Relaxed structures from a DFT study of these cases, among others:
- the reaction GaBr* + F* + HBr(g) → GaBr2* + HF(g) at a top Ga atom (originally bonded to 3 F and 2 O) on fluorinated β-Ga2O3(010), with 11.6 F per nm²
- the reaction GaBr2* + F* → Ga vacancy + GaFBr2(g) at a top Ga atom (originally bonded to 3 F and 2 O) on fluorinated β-Ga2O3(010), with 11.6 F per nm²
- the reaction Ga* + 3 F* → Ga vacancy + GaF3(g) at a top Ga atom (originally bonded to 3 F and 2 O) on fluorinated β-Ga2O3(010), with 11.6 F per nm²
- the reaction Ga* + 3 F* + 2 HBr(g) → Ga vacancy + GaFBr2(g) + 2 HF(g) at a top Ga atom (originally bonded to 3 F and 2 O) on fluorinated β-Ga2O3(010), with 11.6 F per nm²
- the vacancy left by removing a top Ga atom (originally bonded to 3 F and 2 O) and 3 F on fluorinated β-Ga2O3(010), with 11.6 F per nm²
- gaseous GaFBr2
- the reaction GaBr* + F* + SiBr4(g) → GaBr2* + SiFBr3(g) at a top Ga atom (originally bonded to 3 F and 2 O) on fluorinated β-Ga2O3(010), with 11.6 F per nm²
- the reaction Ga* + 3 F* + 2 SiBr4(g) → Ga vacancy + GaFBr2(g) + 2 SiFBr3(g) at a top Ga atom (originally bonded to 3 F and 2 O) on fluorinated β-Ga2O3(010), with 11.6 F per nm²

They can include metastable forms and reference structures, such as a clean host or a free molecule. Learned potentials proposed many of the starting structures, and made any amorphous part.

A slab (2 Br, 30 F, 48 Ga and 56 O atoms), relaxed in r2SCAN+rVV10 with the first 48 atoms held:
136
Lattice="11.595 0 0 -2.9132 11.8541 0 0 0 30" pbc="T T F"
F 0.421 1.846 6.002
F 6.207 1.847 6.006
F 2.45 10.017 6.001
F 8.243 10.016 6
F 1.438 5.93 6.186
F 7.235 5.929 6.186
F 4.337 5.929 6.371
F 10.134 5.93 6.371
Ga 0.072 5.023 7.224
Ga 5.868 5.022 7.224
Ga 2.802 6.839 7.224
Ga 8.6 6.838 7.224
F 1.545 0.019 7.572
F 7.342 0.02 7.572
Ga 1.18 1.976 7.566
Ga 6.975 1.976 7.567
O 1.456 3.825 7.609
F 4.438 3.794 7.647
O 7.253 3.825 7.608
F 10.237 3.793 7.646
O 1.418 8.035 7.608
O 7.216 8.034 7.609
F -1.565 8.067 7.646
F 4.232 8.066 7.645
Ga 1.692 9.885 7.566
Ga 7.489 9.884 7.566
F 1.327 11.842 7.574
F 7.126 11.844 7.573
O 0.003 5.939 8.832
O 2.871 5.923 8.832
O 5.801 5.938 8.832
O 8.669 5.922 8.832
O 2.711 2.022 8.922
O 8.508 2.022 8.923
Ga 2.882 4.02 8.894
Ga 8.68 4.019 8.893
Ga -0.009 7.841 8.893
Ga 5.79 7.84 8.894
O 0.161 9.838 8.921
O 5.959 9.839 8.92
Ga 4.268 1.071 9.055
Ga 10.066 1.071 9.054
O 0.104 1.823 9.086
O 5.9 1.823 9.087
O 2.77 10.037 9.085
O 8.567 10.038 9.085
Ga -1.396 10.79 9.053
Ga 4.402 10.79 9.053
Ga 5.761 4.846 10.319
Ga -0.035 4.852 10.324
Ga 2.908 7.011 10.324
Ga 8.709 7.012 10.32
O 4.155 3.967 10.375
O 9.956 3.968 10.373
O -1.281 7.895 10.373
O 4.514 7.89 10.374
O 1.538 3.849 10.47
O 7.333 3.844 10.47
O 1.34 8.02 10.474
O 7.133 8.009 10.465
O 4.263 0.072 10.602
O 10.061 0.053 10.577
Ga 1.346 1.855 10.557
Ga 7.137 1.853 10.562
Ga 1.533 10.013 10.566
Ga 7.329 9.998 10.556
O -1.393 11.797 10.59
O 4.41 11.795 10.593
Ga 2.979 4.077 11.891
Ga 8.782 4.074 11.89
O 0.066 5.88 11.862
O 5.858 5.863 11.862
O 2.808 5.992 11.868
O 8.612 5.986 11.857
Ga -0.106 7.796 11.891
Ga 5.689 7.777 11.89
O 2.786 2.079 11.992
O 8.587 2.083 11.979
O 0.089 9.787 11.987
O 5.88 9.771 11.982
Ga 10.157 1.08 12.11
O 5.974 1.941 12.088
O 0.168 1.96 12.069
O 2.696 9.932 12.089
O 8.508 9.888 12.07
Ga -1.486 10.78 12.137
Ga 4.314 10.785 12.146
Ga 4.359 1.079 12.163
O 4.218 4.105 13.367
O 10.02 4.118 13.367
Ga 5.853 4.849 13.392
Ga 0.054 4.875 13.4
Ga 2.815 7.005 13.402
Ga 8.625 6.993 13.392
O 4.451 7.746 13.368
O -1.341 7.753 13.368
O 1.609 3.919 13.521
O 7.413 3.91 13.523
O 7.058 7.926 13.504
O 1.266 7.964 13.538
Ga 7.233 9.94 13.536
Ga 1.428 1.904 13.551
Ga 7.248 1.9 13.562
Ga 1.439 9.977 13.582
O -1.476 11.849 13.644
O 7.198 11.847 13.588
O 4.327 0.032 13.697
O 4.364 11.848 13.66
O 2.83 2.116 14.845
F 5.684 2.15 14.789
O 8.656 2.115 14.846
F -0.106 2.162 14.79
O 5.861 9.709 14.849
F 8.769 9.659 14.798
O 0.005 9.784 14.842
F 2.998 9.754 14.785
Ga 3.122 3.968 14.873
Ga 8.936 3.962 14.881
F 2.788 5.918 14.886
F 5.887 5.924 14.883
F 8.58 5.92 14.879
F 0.094 5.957 14.88
Ga -0.255 7.927 14.88
Ga 5.546 7.871 14.875
Ga 10.055 0.935 15.192
Ga 4.221 0.983 15.302
Ga -1.467 10.902 15.251
Ga 4.535 10.908 15.261
F 8.522 11.826 16.03
F 5.938 11.829 16.274
F 3.903 4.042 16.436
F 9.692 4.095 16.447
F -1.013 7.796 16.447
F 4.764 7.772 16.434
Br 5.952 0.045 16.881
Br 2.585 0.054 17.099

A slab (2 Br, 30 F, 48 Ga and 56 O atoms), relaxed in r2SCAN+rVV10 with the first 48 atoms held:
136
Lattice="11.595 0 0 -2.9132 11.8541 0 0 0 30" pbc="T T F"
F 0.421 1.846 6.002
F 6.207 1.847 6.006
F 2.45 10.017 6.001
F 8.243 10.016 6
F 1.438 5.93 6.186
F 7.235 5.929 6.186
F 4.337 5.929 6.371
F 10.134 5.93 6.371
Ga 0.072 5.023 7.224
Ga 5.868 5.022 7.224
Ga 2.802 6.839 7.224
Ga 8.6 6.838 7.224
F 1.545 0.019 7.572
F 7.342 0.02 7.572
Ga 1.18 1.976 7.566
Ga 6.975 1.976 7.567
O 1.456 3.825 7.609
F 4.438 3.794 7.647
O 7.253 3.825 7.608
F 10.237 3.793 7.646
O 1.418 8.035 7.608
O 7.216 8.034 7.609
F -1.565 8.067 7.646
F 4.232 8.066 7.645
Ga 1.692 9.885 7.566
Ga 7.489 9.884 7.566
F 1.327 11.842 7.574
F 7.126 11.844 7.573
O 0.003 5.939 8.832
O 2.871 5.923 8.832
O 5.801 5.938 8.832
O 8.669 5.922 8.832
O 2.711 2.022 8.922
O 8.508 2.022 8.923
Ga 2.882 4.02 8.894
Ga 8.68 4.019 8.893
Ga -0.009 7.841 8.893
Ga 5.79 7.84 8.894
O 0.161 9.838 8.921
O 5.959 9.839 8.92
Ga 4.268 1.071 9.055
Ga 10.066 1.071 9.054
O 0.104 1.823 9.086
O 5.9 1.823 9.087
O 2.77 10.037 9.085
O 8.567 10.038 9.085
Ga -1.396 10.79 9.053
Ga 4.402 10.79 9.053
Ga -0.036 4.844 10.315
Ga 5.761 4.843 10.32
Ga 2.908 7.016 10.318
Ga 8.715 7.018 10.315
O 4.155 3.962 10.384
O 9.953 3.963 10.371
O -1.283 7.91 10.367
O 4.52 7.884 10.374
Ga 1.355 1.861 10.55
O 1.539 3.85 10.467
O 7.327 3.827 10.476
O 1.342 8.027 10.464
O 7.131 8.004 10.463
O 10.063 0.048 10.576
O 4.268 0.087 10.611
Ga 7.13 1.844 10.572
Ga 1.53 10.023 10.558
Ga 7.323 9.994 10.554
O -1.391 11.804 10.58
O 4.406 11.79 10.608
O 0.061 5.896 11.832
O 8.611 5.986 11.844
Ga 2.98 4.087 11.906
Ga 8.78 4.077 11.887
O 5.857 5.835 11.876
O 2.816 6.001 11.861
Ga -0.102 7.807 11.883
Ga 5.702 7.758 11.887
O 2.789 2.085 11.99
O 8.602 2.061 11.974
O 0.089 9.799 11.981
O 5.883 9.772 11.989
Ga 10.171 1.055 12.116
O 0.162 1.963 12.057
O 2.688 9.95 12.069
O 8.508 9.876 12.059
Ga -1.493 10.774 12.114
Ga 4.356 1.08 12.182
O 5.991 1.923 12.157
Ga 4.314 10.78 12.179
O 4.191 4.089 13.423
O 10.034 4.138 13.352
Ga 5.846 4.808 13.405
Ga 0.054 4.917 13.376
Ga 8.627 6.983 13.383
Ga 2.819 7.051 13.375
O 4.477 7.734 13.352
O -1.346 7.751 13.356
Ga 1.402 1.912 13.527
O 1.59 3.946 13.486
O 7.44 3.897 13.505
O 7.064 7.915 13.496
O 1.237 7.957 13.495
Ga 7.234 9.919 13.537
Ga 7.359 1.861 13.553
Ga 1.442 9.971 13.574
O 7.248 11.825 13.602
O -1.453 11.85 13.608
O 4.339 0.043 13.73
O 4.38 11.819 13.724
F 3.024 9.634 14.626
O 2.726 2.133 14.84
O 8.772 2.109 14.795
F -0.096 2.155 14.808
F 2.783 5.977 14.845
F 8.776 9.667 14.788
O 0.012 9.765 14.85
Ga 3.012 3.996 14.9
Ga 8.975 3.963 14.875
F 5.903 5.904 14.883
F 8.591 5.916 14.87
F 0.086 5.958 14.885
Ga -0.267 7.913 14.874
Ga 5.552 7.853 14.873
O 5.883 9.691 14.871
Ga 10.127 0.896 15.213
Ga -1.427 10.9 15.204
Ga 4.015 0.925 15.337
Ga 4.527 10.839 15.342
Br 5.788 2.454 15.739
F -2.874 11.828 16.066
F -0.185 11.849 16.345
F 5.994 11.848 16.282
F 4.771 7.739 16.428
F -1.059 7.8 16.424
F 9.616 4.103 16.487
F 3.263 4.177 16.611
Br 2.957 11.188 17.04

A slab (2 Br, 30 F, 48 Ga and 56 O atoms), relaxed in r2SCAN+rVV10 with the first 48 atoms held:
136
Lattice="11.595 0 0 -2.9132 11.8541 0 0 0 30" pbc="T T F"
F 0.421 1.846 6.002
F 6.207 1.847 6.006
F 2.45 10.017 6.001
F 8.243 10.016 6
F 1.438 5.93 6.186
F 7.235 5.929 6.186
F 4.337 5.929 6.371
F 10.134 5.93 6.371
Ga 0.072 5.023 7.224
Ga 5.868 5.022 7.224
Ga 2.802 6.839 7.224
Ga 8.6 6.838 7.224
F 1.545 0.019 7.572
F 7.342 0.02 7.572
Ga 1.18 1.976 7.566
Ga 6.975 1.976 7.567
O 1.456 3.825 7.609
F 4.438 3.794 7.647
O 7.253 3.825 7.608
F 10.237 3.793 7.646
O 1.418 8.035 7.608
O 7.216 8.034 7.609
F -1.565 8.067 7.646
F 4.232 8.066 7.645
Ga 1.692 9.885 7.566
Ga 7.489 9.884 7.566
F 1.327 11.842 7.574
F 7.126 11.844 7.573
O 0.003 5.939 8.832
O 2.871 5.923 8.832
O 5.801 5.938 8.832
O 8.669 5.922 8.832
O 2.711 2.022 8.922
O 8.508 2.022 8.923
Ga 2.882 4.02 8.894
Ga 8.68 4.019 8.893
Ga -0.009 7.841 8.893
Ga 5.79 7.84 8.894
O 0.161 9.838 8.921
O 5.959 9.839 8.92
Ga 4.268 1.071 9.055
Ga 10.066 1.071 9.054
O 0.104 1.823 9.086
O 5.9 1.823 9.087
O 2.77 10.037 9.085
O 8.567 10.038 9.085
Ga -1.396 10.79 9.053
Ga 4.402 10.79 9.053
Ga -0.036 4.844 10.316
Ga 5.761 4.843 10.321
Ga 2.908 7.015 10.318
Ga 8.715 7.019 10.315
O 4.156 3.962 10.384
O 9.953 3.964 10.371
O -1.283 7.91 10.367
O 4.52 7.884 10.374
O 1.539 3.849 10.468
O 7.328 3.828 10.475
O 1.342 8.027 10.464
O 7.131 8.004 10.463
O 10.063 0.048 10.576
O 4.269 0.087 10.611
Ga 7.13 1.845 10.571
Ga 1.354 1.861 10.551
Ga 1.53 10.023 10.558
Ga 7.323 9.994 10.554
O -1.391 11.804 10.581
O 4.406 11.791 10.607
O 0.062 5.894 11.834
O 8.613 5.987 11.844
Ga 2.98 4.086 11.906
Ga 8.781 4.078 11.887
O 5.857 5.836 11.876
O 2.814 6 11.86
Ga -0.102 7.806 11.884
Ga 5.701 7.758 11.886
O 2.789 2.084 11.99
O 8.602 2.062 11.973
O 0.089 9.798 11.981
O 5.882 9.772 11.989
Ga 10.172 1.056 12.117
O 0.163 1.961 12.059
O 2.688 9.948 12.068
O 8.507 9.876 12.059
Ga -1.494 10.773 12.114
Ga 4.357 1.08 12.184
O 5.99 1.926 12.156
Ga 4.313 10.78 12.175
O 4.191 4.092 13.421
O 10.036 4.137 13.353
Ga 5.847 4.809 13.406
Ga 0.057 4.914 13.377
Ga 2.819 7.047 13.376
Ga 8.627 6.985 13.383
O 4.476 7.733 13.351
O -1.346 7.752 13.356
Ga 1.406 1.909 13.53
O 1.592 3.941 13.49
O 7.444 3.901 13.501
O 7.063 7.916 13.497
O 1.239 7.958 13.497
Ga 7.232 9.919 13.537
Ga 7.358 1.866 13.552
Ga 1.441 9.97 13.572
O -1.456 11.847 13.608
O 7.244 11.824 13.602
O 4.342 0.04 13.73
O 4.377 11.823 13.718
F 3.028 9.632 14.626
F -0.094 2.15 14.81
O 2.739 2.125 14.838
O 8.773 2.11 14.793
F 2.785 5.974 14.845
F 8.775 9.665 14.788
Ga 3.017 3.989 14.901
Ga 8.977 3.964 14.874
F 5.904 5.906 14.883
F 8.593 5.917 14.871
F 0.087 5.958 14.884
Ga -0.266 7.913 14.874
Ga 5.549 7.854 14.872
O 5.879 9.693 14.871
O 0.012 9.765 14.851
Ga 10.122 0.894 15.214
Ga -1.431 10.899 15.205
Ga 4.026 0.913 15.347
Ga 4.52 10.842 15.332
Br 5.789 2.479 15.725
F -2.889 11.822 16.066
F -0.202 11.852 16.347
F 5.973 11.85 16.278
F 4.767 7.744 16.427
F -1.058 7.799 16.425
F 9.616 4.103 16.487
F 3.251 4.173 16.613
Br 2.91 11.219 17.007

A slab (2 Br, 30 F, 48 Ga and 56 O atoms), relaxed in r2SCAN+rVV10 with the first 48 atoms held:
136
Lattice="11.595 0 0 -2.9132 11.8541 0 0 0 30" pbc="T T F"
F 0.421 1.846 6.002
F 6.207 1.847 6.006
F 2.45 10.017 6.001
F 8.243 10.016 6
F 1.438 5.93 6.186
F 7.235 5.929 6.186
F 4.337 5.929 6.371
F 10.134 5.93 6.371
Ga 0.072 5.023 7.224
Ga 5.868 5.022 7.224
Ga 2.802 6.839 7.224
Ga 8.6 6.838 7.224
F 1.545 0.019 7.572
F 7.342 0.02 7.572
Ga 1.18 1.976 7.566
Ga 6.975 1.976 7.567
O 1.456 3.825 7.609
F 4.438 3.794 7.647
O 7.253 3.825 7.608
F 10.237 3.793 7.646
O 1.418 8.035 7.608
O 7.216 8.034 7.609
F -1.565 8.067 7.646
F 4.232 8.066 7.645
Ga 1.692 9.885 7.566
Ga 7.489 9.884 7.566
F 1.327 11.842 7.574
F 7.126 11.844 7.573
O 0.003 5.939 8.832
O 2.871 5.923 8.832
O 5.801 5.938 8.832
O 8.669 5.922 8.832
O 2.711 2.022 8.922
O 8.508 2.022 8.923
Ga 2.882 4.02 8.894
Ga 8.68 4.019 8.893
Ga -0.009 7.841 8.893
Ga 5.79 7.84 8.894
O 0.161 9.838 8.921
O 5.959 9.839 8.92
Ga 4.268 1.071 9.055
Ga 10.066 1.071 9.054
O 0.104 1.823 9.086
O 5.9 1.823 9.087
O 2.77 10.037 9.085
O 8.567 10.038 9.085
Ga -1.396 10.79 9.053
Ga 4.402 10.79 9.053
Ga -0.036 4.845 10.316
Ga 5.758 4.845 10.322
Ga 2.909 7.012 10.321
Ga 8.715 7.018 10.314
O 4.154 3.96 10.386
O 9.953 3.965 10.371
O -1.283 7.909 10.366
O 4.52 7.883 10.375
Ga 1.353 1.858 10.55
O 1.539 3.849 10.467
O 7.326 3.832 10.474
O 1.346 8.026 10.466
O 7.132 8.003 10.463
O 10.061 0.047 10.574
O 4.27 0.087 10.61
Ga 7.129 1.847 10.57
Ga 1.532 10.022 10.562
Ga 7.328 9.992 10.556
O -1.393 11.801 10.587
O 4.405 11.793 10.602
O 0.066 5.9 11.83
O 8.603 5.986 11.842
Ga 2.978 4.081 11.909
Ga 8.777 4.079 11.885
O 5.844 5.836 11.88
O 2.823 5.995 11.865
Ga -0.102 7.813 11.882
Ga 5.699 7.76 11.889
O 2.782 2.081 11.993
O 8.599 2.068 11.968
O 0.093 9.801 11.974
O 5.885 9.771 11.981
Ga 10.164 1.055 12.113
O 0.156 1.961 12.054
O 8.511 9.876 12.065
O 2.692 9.953 12.079
Ga -1.488 10.775 12.129
Ga 4.357 1.086 12.176
O 5.988 1.933 12.152
Ga 4.32 10.782 12.169
O 4.194 4.063 13.433
O 10.028 4.151 13.351
Ga 5.839 4.806 13.406
Ga 0.05 4.923 13.374
Ga 2.819 7.047 13.376
Ga 8.623 6.985 13.38
O -1.345 7.743 13.354
O 4.466 7.754 13.355
Ga 1.383 1.909 13.526
O 7.431 3.897 13.512
O 1.586 3.95 13.485
O 7.057 7.914 13.493
O 1.245 7.961 13.499
Ga 7.227 9.922 13.534
Ga 7.354 1.86 13.551
Ga 1.457 9.986 13.583
O -1.464 11.845 13.636
O 7.244 11.827 13.596
O 4.336 0.063 13.73
O 4.392 11.823 13.699
F 2.985 9.685 14.706
O 8.772 2.118 14.784
F -0.105 2.169 14.8
F 2.784 5.973 14.848
F 8.76 9.652 14.804
O -0.006 9.773 14.8
O 2.691 2.134 14.851
Ga 3 3.999 14.899
Ga 8.967 3.97 14.872
F 5.888 5.903 14.879
F 8.583 5.924 14.872
F 0.085 5.96 14.888
Ga -0.256 7.917 14.863
Ga 5.548 7.858 14.875
O 5.88 9.692 14.865
Ga 10.113 0.904 15.207
Ga -1.458 10.875 15.23
Ga 4.023 0.978 15.318
Ga 4.542 10.859 15.332
Br 5.852 2.341 15.797
F 8.671 11.84 16.06
F 6 11.852 16.277
F 4.777 7.733 16.432
F -1.024 7.836 16.429
F 9.611 4.11 16.483
F 3.319 4.158 16.6
F 3.398 11.339 16.568
Br 0.008 11.722 17.095

A molecule (2 Br, 1 F and 1 Ga atoms), relaxed in r2SCAN+rVV10:
4
pbc="F F F"
Ga 0.012 0.082 -0.008
F 0.259 1.786 -0.167
Br -1.278 -0.92 -1.533
Br 1.006 -0.949 1.707

A molecule (4 Br, 2 F and 2 Ga atoms), relaxed in r2SCAN+rVV10:
8
pbc="F F F"
Ga 0.594 0.548 1.228
F -1.094 -0.044 0.549
Br 1.387 -0.957 2.681
Br 0.591 2.778 1.406
Ga -0.595 -0.547 -1.228
F 1.093 0.046 -0.55
Br -0.59 -2.778 -1.402
Br -1.387 0.955 -2.684
